Relaxed surfaces of BaLaTi4As4O2 (P4/mmm)

Miller indices refer to the conventional cell with roughly a = 4.0 Å, c = 14.3 Å. A slab's termination, or an adsorbate's site, needn't be the most stable one. Unless it was free, the lattice is the bulk crystal's, which may come from another functional.

A (001) slab (8 As, 2 Ba, 2 La, 4 O and 8 Ti atoms), relaxed in r2SCAN:
24
Lattice="5.6639 0 0 0 5.6639 0 0 0 30.0048" pbc="T T F"
Ba 0 0 8.389
As 2.832 0 9.865
As 0 2.832 9.865
Ti 1.422 1.422 11.646
Ti 4.242 1.422 11.646
Ti 1.422 4.242 11.646
Ti 4.242 4.242 11.646
O 0 0 11.871
O 2.832 2.832 11.949
As 2.832 0 13.456
As 0 2.832 13.456
La 2.832 2.832 14.945
La 0 0 15.06
As 2.832 0 16.549
As 0 2.832 16.549
O 0 0 18.056
O 2.832 2.832 18.134
Ti 1.41 1.41 18.359
Ti 4.254 1.41 18.359
Ti 1.41 4.254 18.359
Ti 4.254 4.254 18.359
As 2.832 0 20.14
As 0 2.832 20.14
Ba 2.832 2.832 21.615

A (001) slab (8 As, 2 Ba, 2 La, 4 O and 8 Ti atoms), relaxed in r2SCAN:
24
Lattice="4.005 0 0 0 8.01 0 0 0 30.0048" pbc="T T F"
La 0 0 8.565
As 2.002 2.029 9.431
As 2.002 5.981 9.431
O 0 0 11.042
Ti 2.002 4.005 11.221
Ti 0 2.023 11.285
O 0 4.005 11.261
Ti 0 5.987 11.285
Ti 2.002 0 11.379
As 2.002 2 13.064
As 2.002 6.01 13.064
Ba 0 4.005 14.945
Ba 0 0 15.06
As 2.002 2.005 16.94
As 2.002 6.005 16.94
Ti 2.002 4.005 18.626
O 0 0 18.744
Ti 0 1.982 18.72
Ti 0 6.028 18.72
Ti 2.002 0 18.784
O 0 4.005 18.963
As 2.002 1.976 20.574
As 2.002 6.034 20.574
La 0 4.005 21.439
